Relaxed structures from a DFT study of these cases:
- bis(ethylbenzene)molybdenum adsorbed on a full inhibitor layer of ethanol (bound by EtOH + OH* → C2H5O* + H2O; 5.4 per nm²) on amorphous Al2O3 with 7.2 OH per nm²
- the reaction [C2H5O]* + Mo(PhEt)2 → [C2H5O]Mo(PhEt)* + PhEt (Mo(PhEt)2 = bis(ethylbenzene)molybdenum) at a full inhibitor layer of ethanol (bound by EtOH + OH* → C2H5O* + H2O; 5.4 per nm²) on amorphous Al2O3 with 7.2 OH per nm²
- the reaction O-H* + Mo(PhEt)2 → O-Mo(PhEt)(PhEt·H)* (Mo(PhEt)2 = bis(ethylbenzene)molybdenum) at a full inhibitor layer of ethanol (bound by EtOH + OH* → C2H5O* + H2O; 5.4 per nm²) on amorphous Al2O3 with 7.2 OH per nm²
- bis(ethylbenzene)molybdenum adsorbed on a full inhibitor layer of ethanol (bound by EtOH + OH* → C2H5O* + H2O; 5.4 per nm²), less one molecule per cell, on amorphous Al2O3 with 7.2 OH per nm²
- the reaction O-H* + Mo(PhEt)2 → O-Mo(PhEt)(PhEt·H)* (Mo(PhEt)2 = bis(ethylbenzene)molybdenum) at a full inhibitor layer of ethanol (bound by EtOH + OH* → C2H5O* + H2O; 5.4 per nm²), less one molecule per cell, on amorphous Al2O3 with 7.2 OH per nm²
- the reaction [C2H5O]* + Mo(PhEt)2 → [C2H5O]Mo(PhEt)* + PhEt (Mo(PhEt)2 = bis(ethylbenzene)molybdenum) at a full inhibitor layer of ethanol (bound by EtOH + OH* → C2H5O* + H2O; 5.4 per nm²), less one molecule per cell, on amorphous Al2O3 with 7.2 OH per nm²

They can include metastable forms and reference structures, such as a clean host or a free molecule. Learned potentials proposed many of the starting structures, and made any amorphous part.

A slab (Al36C10H34O61), relaxed in r2SCAN+rVV10 with the first 52 atoms held:
141
Lattice="10.3634 0 0 -0.0736 10.699 0 0 0 27.5" pbc="T T F"
H 0.559 4.656 6
H 9.607 0.713 6.199
H 5.632 10.403 6.731
O 0.467 5.129 6.829
O 9.748 10.666 6.761
H 9.216 6.821 7.071
O 5.081 10.394 7.52
H 5.85 3.325 7.611
H 1.074 0.032 7.696
O 8.667 6.339 7.703
O 9.895 2.857 7.856
O 7.309 9.059 7.923
O 7.394 1.112 8.008
O 5.21 2.731 8.013
O 2.407 3.369 8.13
Al 9.449 4.684 8.081
Al 1.776 5.05 8.104
O 2.843 6.349 8.106
Al 8.641 10.293 8.097
O 1.708 0.529 8.281
Al 1.059 2.227 8.485
Al 5.694 1.061 8.626
O 7.882 4.029 8.639
O 9.609 8.793 8.656
Al 8.473 2.212 8.85
Al 5.698 9.097 8.78
Al 8.071 7.672 8.858
O 3.776 9.044 9.201
Al 3.864 3.176 9.336
O 0.419 4.942 9.326
O 9.387 0.712 9.424
Al 3.141 7.388 9.432
O 4.031 1.361 9.509
O 6.329 7.542 9.528
Al 2.936 10.63 9.5
O 5.972 10.427 9.972
Al 6.879 4.149 10.114
O 0.801 2.328 10.245
O 5.134 4.168 10.174
Al 10.305 8.272 10.16
O 1.593 7.613 10.329
O 9.011 7.104 10.36
O 7.605 2.534 10.503
O 2.728 4.054 10.619
Al 0.226 0.58 10.739
O 4.096 6.629 10.674
Al 0.954 4.024 10.781
O 1.936 10.629 10.955
O 7.274 5.504 11.122
Al 5.875 6.843 11.183
O 9.971 9.604 11.252
Al 4.009 4.947 11.604
Al 5.875 10.12 11.637
Al 8.893 5.924 11.704
O 10.084 4.572 11.962
Al 8.002 1.819 12.096
Al 2.003 7.278 12.085
O 9.716 1.297 12.201
O 6.361 8.454 12.193
O 4.38 10.562 12.489
O 6.865 0.548 12.595
O 2.486 5.642 12.591
O 5.239 5.969 12.617
O 0.306 7.453 12.695
Al 2.549 10.421 12.689
O 4.493 3.588 12.769
Al 10.109 9.158 12.904
O 2.755 8.55 13.054
O 7.581 3.118 13.172
O 2.287 1.482 13.306
O 8.649 5.945 13.514
O 0.902 10.258 13.529
Al 0.363 1.246 13.725
Al 3.509 2.569 13.782
Al 6 3.365 13.801
Al 9.734 4.37 13.854
Al 7.079 8.527 13.866
O 8.825 8.628 13.947
Al 5.378 0.258 14.013
O 0.137 2.881 14.341
Al 2.28 5.422 14.328
Al 5.144 6.173 14.317
O 5.052 1.925 14.49
Al 9.973 7.067 14.461
O 0.585 5.533 14.595
O 6.506 7.164 14.795
O 6.595 9.983 14.801
O 2.905 3.84 14.923
O 6.031 4.744 14.931
O 3.515 6.622 14.862
Al 2.84 8.379 14.919
O 3.846 10.05 14.88
O 9.428 0.808 14.968
Al 7.658 5.655 15.093
O 1.005 8.065 15.199
O 8.632 4.189 15.364
Al 9.209 2.515 15.716
Al 8.005 10.669 15.69
H 3.744 10.245 15.823
O 8.862 6.794 15.94
O 7.553 1.625 16.238
H 0.966 8.131 16.165
C 2.644 3.423 16.31
H 8.551 7.647 16.317
H 3.176 2.476 16.449
H 1.576 3.235 16.412
O 2.929 8.548 16.701
O 8.407 9.454 16.866
H 5.636 1.836 16.952
H 4.227 4.629 17.143
O 10.037 2.516 17.25
H 2.637 5.416 17.161
H 0.083 9.687 17.201
C 6.66 2.07 17.262
H 6.737 3.161 17.311
C 3.157 4.461 17.277
H 4.487 7.306 17.255
H 4.834 9.025 17.384
C 4.033 8.275 17.522
H 0.186 4.456 17.768
C 9.5 9.669 17.76
C 10.025 3.573 18.171
H 9.417 10.658 18.227
H 2.98 4.116 18.297
H 8.996 3.917 18.375
H 9.655 7.6 18.377
H 6.894 0.354 18.549
C 6.977 1.443 18.602
C 9.533 8.591 18.822
H 7.992 1.697 18.908
C 3.613 8.247 18.978
H 2.859 7.472 19.135
H 1.323 2.776 19.288
H 3.175 9.205 19.266
H 6.279 1.804 19.361
H 8.603 8.593 19.395
C 0.309 3.138 19.472
H 0.001 8.761 19.509
H 4.465 8.042 19.63
H 10.112 2.316 19.924
H 0.355 3.962 20.188

A slab (Al36C10H34O61), relaxed in r2SCAN+rVV10 with the first 52 atoms held:
141
Lattice="10.3634 0 0 -0.0736 10.699 0 0 0 27.5" pbc="T T F"
H 0.559 4.656 6
H 9.607 0.713 6.199
H 5.632 10.403 6.731
O 0.467 5.129 6.829
O 9.748 10.666 6.761
H 9.216 6.821 7.071
O 5.081 10.394 7.52
H 5.85 3.325 7.611
H 1.074 0.032 7.696
O 8.667 6.339 7.703
O 9.895 2.857 7.856
O 7.309 9.059 7.923
O 7.394 1.112 8.008
O 5.21 2.731 8.013
O 2.407 3.369 8.13
Al 9.449 4.684 8.081
Al 1.776 5.05 8.104
O 2.843 6.349 8.106
Al 8.641 10.293 8.097
O 1.708 0.529 8.281
Al 1.059 2.227 8.485
Al 5.694 1.061 8.626
O 7.882 4.029 8.639
O 9.609 8.793 8.656
Al 8.473 2.212 8.85
Al 5.698 9.097 8.78
Al 8.071 7.672 8.858
O 3.776 9.044 9.201
Al 3.864 3.176 9.336
O 0.419 4.942 9.326
O 9.387 0.712 9.424
Al 3.141 7.388 9.432
O 4.031 1.361 9.509
O 6.329 7.542 9.528
Al 2.936 10.63 9.5
O 5.972 10.427 9.972
Al 6.879 4.149 10.114
O 0.801 2.328 10.245
O 5.134 4.168 10.174
Al 10.305 8.272 10.16
O 1.593 7.613 10.329
O 9.011 7.104 10.36
O 7.605 2.534 10.503
O 2.728 4.054 10.619
Al 0.226 0.58 10.739
O 4.096 6.629 10.674
Al 0.954 4.024 10.781
O 1.936 10.629 10.955
O 7.274 5.504 11.122
Al 5.875 6.843 11.183
O 9.971 9.604 11.252
Al 4.009 4.947 11.604
Al 5.879 10.118 11.635
Al 8.894 5.923 11.708
O 10.081 4.567 11.963
Al 8.002 1.822 12.097
Al 1.998 7.283 12.084
O 9.714 1.3 12.196
O 6.365 8.451 12.188
O 4.381 10.558 12.478
O 6.861 0.556 12.59
O 2.484 5.648 12.58
O 5.236 5.973 12.619
O 0.298 7.45 12.696
Al 2.55 10.417 12.696
O 4.496 3.592 12.774
Al 10.104 9.156 12.906
O 2.751 8.545 13.063
O 7.588 3.12 13.18
O 2.285 1.481 13.3
O 8.641 5.935 13.522
O 0.896 10.258 13.529
Al 0.356 1.246 13.718
Al 3.509 2.566 13.774
Al 6.003 3.361 13.804
Al 9.721 4.356 13.859
Al 7.072 8.515 13.863
Al 5.376 0.261 14.002
O 8.819 8.628 13.952
Al 2.273 5.425 14.313
Al 5.14 6.17 14.319
O 0.13 2.873 14.352
O 5.052 1.924 14.493
Al 9.968 7.062 14.468
O 0.578 5.529 14.586
O 6.5 7.16 14.804
O 6.585 9.977 14.782
O 2.858 3.827 14.891
O 6.03 4.743 14.927
O 3.507 6.612 14.872
Al 2.835 8.382 14.936
O 3.818 10.074 14.853
O 9.413 0.807 14.951
Al 7.657 5.645 15.107
O 1 8.062 15.204
O 8.637 4.176 15.387
Al 8.011 10.641 15.669
Al 9.217 2.5 15.755
H 3.674 10.336 15.773
O 8.859 6.789 15.949
H 1.97 2.38 16.095
C 2.367 3.39 16.206
H 0.938 8.183 16.163
O 7.568 1.565 16.307
H 8.536 7.645 16.316
H 1.518 4.022 16.459
O 2.91 8.593 16.706
O 8.346 9.403 16.84
H 4.312 2.83 16.891
H 6.272 3.771 17.139
H 4.892 9.123 17.066
C 3.48 3.453 17.212
O 10.064 2.409 17.273
H 3.841 4.474 17.346
H 4.777 6.666 17.308
H 5.824 1.301 17.359
C 6.824 1.726 17.518
C 4.016 8.673 17.567
H 10.176 9.049 17.741
C 6.722 3.175 17.932
C 9.239 9.594 17.932
H 9.513 10.653 18.027
C 4.432 7.317 18.114
H 3.122 3.081 18.175
H 7.705 3.585 18.156
H 9.614 4.197 18.222
H 7.305 1.14 18.31
C 10.221 3.286 18.347
H 0.899 3.639 18.406
H 3.761 9.333 18.41
H 3.587 6.833 18.608
H 6.103 3.263 18.827
H 5.246 7.426 18.836
H 8.368 8.022 19.119
C 8.614 9.082 19.213
H 7.694 9.627 19.434
H 8.849 2.275 19.687
C 9.889 2.608 19.666
H 0.161 1.731 19.805
H 9.301 9.205 20.054
H 10.049 3.289 20.506

A slab (Al36C18H44MoO61), relaxed in r2SCAN+rVV10 with the first 52 atoms held:
160
Lattice="10.3634 0 0 -0.0736 10.699 0 0 0 32.5" pbc="T T F"
H 0.559 4.656 6
H 9.607 0.713 6.199
H 5.632 10.403 6.731
O 0.467 5.129 6.829
O 9.748 10.666 6.761
H 9.216 6.821 7.071
O 5.081 10.394 7.52
H 5.85 3.325 7.611
H 1.074 0.032 7.696
O 8.667 6.339 7.703
O 9.895 2.857 7.856
O 7.309 9.059 7.923
O 7.394 1.112 8.008
O 5.21 2.731 8.013
O 2.407 3.369 8.13
Al 9.449 4.684 8.081
Al 1.776 5.05 8.104
O 2.843 6.349 8.106
Al 8.641 10.293 8.097
O 1.708 0.529 8.281
Al 1.059 2.227 8.485
Al 5.694 1.061 8.626
O 7.882 4.029 8.639
O 9.609 8.793 8.656
Al 8.473 2.212 8.85
Al 5.698 9.097 8.78
Al 8.071 7.672 8.858
O 3.776 9.044 9.201
Al 3.864 3.176 9.336
O 0.419 4.942 9.326
O 9.387 0.712 9.424
Al 3.141 7.388 9.432
O 4.031 1.361 9.509
O 6.329 7.542 9.528
Al 2.936 10.63 9.5
O 5.972 10.427 9.972
Al 6.879 4.149 10.114
O 0.801 2.328 10.245
O 5.134 4.168 10.174
Al 10.305 8.272 10.16
O 1.593 7.613 10.329
O 9.011 7.104 10.36
O 7.605 2.534 10.503
O 2.728 4.054 10.619
Al 0.226 0.58 10.739
O 4.096 6.629 10.674
Al 0.954 4.024 10.781
O 1.936 10.629 10.955
O 7.274 5.504 11.122
Al 5.875 6.843 11.183
O 9.971 9.604 11.252
Al 4.009 4.947 11.604
Al 5.879 10.11 11.63
Al 8.89 5.919 11.708
O 10.093 4.578 11.966
Al 8.001 1.819 12.095
Al 2.006 7.283 12.097
O 9.712 1.292 12.198
O 6.377 8.452 12.19
O 4.375 10.542 12.47
O 6.852 0.556 12.582
O 2.49 5.646 12.601
O 5.24 5.966 12.611
O 4.499 3.581 12.738
O 0.324 7.481 12.738
Al 2.542 10.416 12.709
Al 10.095 9.174 12.909
O 2.759 8.544 13.083
O 7.578 3.121 13.16
O 2.277 1.482 13.28
O 8.665 5.957 13.514
O 0.892 10.257 13.555
Al 0.339 1.244 13.732
Al 3.495 2.576 13.742
Al 5.997 3.372 13.767
Al 9.757 4.381 13.865
Al 7.088 8.543 13.867
Al 5.36 0.273 13.974
O 8.832 8.647 13.981
Al 2.288 5.43 14.346
Al 5.152 6.172 14.306
O 0.151 2.881 14.35
O 5.04 1.93 14.461
Al 10.005 7.098 14.504
O 0.593 5.551 14.608
O 6.514 7.167 14.777
O 6.552 10.002 14.78
O 9.359 0.824 14.94
O 2.898 3.834 14.882
O 6.046 4.745 14.902
O 3.533 6.622 14.868
O 3.731 10.113 14.852
Al 2.849 8.377 14.952
Al 7.671 5.653 15.074
O 1.067 8.053 15.337
O 8.648 4.195 15.359
Al 8.005 0.033 15.71
Al 9.246 2.532 15.744
H 3.568 10.482 15.73
O 8.85 6.802 15.939
H 2.967 2.28 16.247
O 7.593 1.695 16.333
C 2.726 3.35 16.266
H 8.522 7.629 16.346
H 1.029 7.939 16.321
H 5.293 8.13 16.444
H 1.672 3.431 16.533
H 5.725 2.486 16.573
H 4.659 4.148 16.766
O 3.245 8.466 16.761
O 8.167 9.543 16.951
C 6.617 2.321 17.174
O 10.214 2.5 17.177
C 3.651 4.111 17.173
C 4.613 8.614 17.151
H 4.899 9.673 17.178
H 3.289 5.134 17.333
H 7.012 3.301 17.461
H 0.408 5.548 17.497
H 9.895 7.859 17.882
H 5.927 0.512 18.126
H 9.842 9.81 18.134
C 8.774 10.042 18.149
H 8.784 0.434 18.171
H 3.685 3.632 18.154
C 6.252 1.518 18.4
C 0.729 6.114 18.367
C 9.979 2.707 18.541
H 4.472 6.905 18.535
C 4.733 8.005 18.524
C 0.245 7.437 18.572
Mo 2.451 7.482 18.593
H 8.983 2.341 18.838
H 9.995 3.778 18.779
H 5.424 2.009 18.917
H 5.745 8.045 18.923
H 7.079 1.427 19.103
H 1.664 2.345 19.116
H 0.638 0.912 19.187
H 2.028 4.561 19.152
C 1.632 5.554 19.314
H 4.107 8.553 19.293
C 0.663 1.988 19.375
H 8.179 8.385 19.399
C 8.104 9.474 19.379
H 7.052 9.759 19.405
C 0.699 8.179 19.701
H 0.41 9.213 19.834
H 8.578 9.856 20.286
H 0.505 2.165 20.441
C 2.082 6.281 20.446
C 1.6 7.599 20.637
H 3.732 4.995 20.847
C 3.06 5.662 21.401
H 1.986 8.199 21.454
H 3.687 6.445 21.839
H 1.754 4.074 22.092
C 2.365 4.876 22.514
H 1.704 5.526 23.09
H 3.088 4.429 23.2
